Relaxed structures from a DFT study of gaseous Ti(C5Me5)(OMe)2; name: dimethoxo(pentamethylcyclopentadienyl)titanium

They can include metastable forms and fragments. An ion may have rearranged or come apart. Learned potentials proposed many of the starting structures.

The neutral form of Ti(C5Me5)(OMe)2 (12 C, 21 H, 2 O and 1 Ti atoms, doublet), relaxed in ωB97X-D3(BJ):
36
pbc="F F F"
Ti 0.064 -0.885 0.559
C 1.431 2.096 1.391
C 0.588 1.389 0.367
C -0.831 1.255 0.421
C -1.738 1.84 1.468
C -1.243 0.55 -0.749
C -2.663 0.22 -1.11
C -0.082 0.218 -1.501
C -0.059 -0.538 -2.801
C 1.053 0.74 -0.81
C 2.487 0.63 -1.25
H 1.393 3.189 1.245
H 2.484 1.79 1.327
H 1.086 1.886 2.414
H -2.047 2.864 1.197
H -2.653 1.242 1.591
H -1.24 1.895 2.448
H -2.715 -0.605 -1.833
H -3.247 -0.076 -0.226
H -3.166 1.092 -1.563
H 0.903 -1.046 -2.956
H -0.218 0.139 -3.658
H -0.847 -1.305 -2.835
H 2.788 1.506 -1.849
H 3.169 0.567 -0.389
H 2.652 -0.265 -1.867
C 2.578 -1.001 2.472
O 1.403 -1.193 1.753
H 2.44 -0.251 3.272
H 2.904 -1.945 2.945
H 3.399 -0.65 1.818
C -2.043 -3.091 -0.274
O -1.051 -2.298 0.293
H -3.052 -2.726 -0.005
H -1.971 -3.1 -1.378
H -1.957 -4.135 0.077

The cation of Ti(C5Me5)(OMe)2 (12 C, 21 H, 2 O and 1 Ti atoms, charge +1, singlet), relaxed in ωB97X-D3(BJ):
36
pbc="F F F"
Ti 0.191 -0.789 0.568
C 1.208 2.374 1.187
C 0.424 1.49 0.263
C -0.965 1.162 0.408
C -1.868 1.645 1.509
C -1.359 0.355 -0.706
C -2.745 -0.149 -0.977
C -0.199 0.109 -1.488
C -0.126 -0.714 -2.743
C 0.905 0.82 -0.89
C 2.307 0.85 -1.429
H 1.013 3.432 0.949
H 2.289 2.207 1.091
H 0.93 2.219 2.239
H -2.307 2.617 1.23
H -2.7 0.951 1.693
H -1.323 1.793 2.453
H -2.653 -3.018 0.427
H -3.329 0.626 -1.499
H -2.736 -1.042 -1.615
H 0.854 -1.2 -2.858
H -0.276 -0.07 -3.624
H -0.9 -1.493 -2.765
H 2.378 1.579 -2.253
H 3.032 1.147 -0.66
H 2.615 -0.126 -1.831
C 2.839 -0.599 2.231
O 1.614 -0.893 1.589
H 2.685 0.193 2.98
H 3.213 -1.504 2.732
H 3.579 -0.26 1.49
C -1.632 -3.31 0.14
O -0.725 -2.283 0.485
H -3.281 -0.395 -0.049
H -1.597 -3.489 -0.947
H -1.354 -4.234 0.669

The anion of Ti(C5Me5)(OMe)2 (12 C, 21 H, 2 O and 1 Ti atoms, charge -1, singlet), relaxed in ωB97X-D3(BJ):
36
pbc="F F F"
Ti 0.007 -0.858 0.639
C 1.425 2.057 1.419
C 0.58 1.39 0.369
C -0.847 1.266 0.447
C -1.754 2.019 1.38
C -1.248 0.554 -0.732
C -2.672 0.191 -1.053
C -0.092 0.209 -1.485
C -0.078 -0.546 -2.786
C 1.043 0.728 -0.801
C 2.476 0.619 -1.246
H 1.303 3.156 1.404
H 2.494 1.84 1.277
H 1.151 1.703 2.427
H -1.99 3.036 1.001
H -2.707 1.488 1.522
H -1.294 2.133 2.374
H -2.729 -0.539 -1.873
H -3.168 -0.262 -0.177
H -3.263 1.076 -1.353
H 0.888 -1.049 -2.941
H -0.255 0.121 -3.652
H -0.854 -1.327 -2.806
H 2.8 1.514 -1.812
H 3.156 0.505 -0.389
H 2.624 -0.26 -1.892
C 2.612 -1.028 2.461
O 1.375 -1.204 1.894
H 2.596 -0.292 3.296
H 3.012 -1.977 2.883
H 3.372 -0.663 1.733
C -2.006 -3.129 -0.318
O -1.131 -2.344 0.39
H -3.07 -2.87 -0.114
H -1.866 -3.047 -1.419
H -1.89 -4.208 -0.066
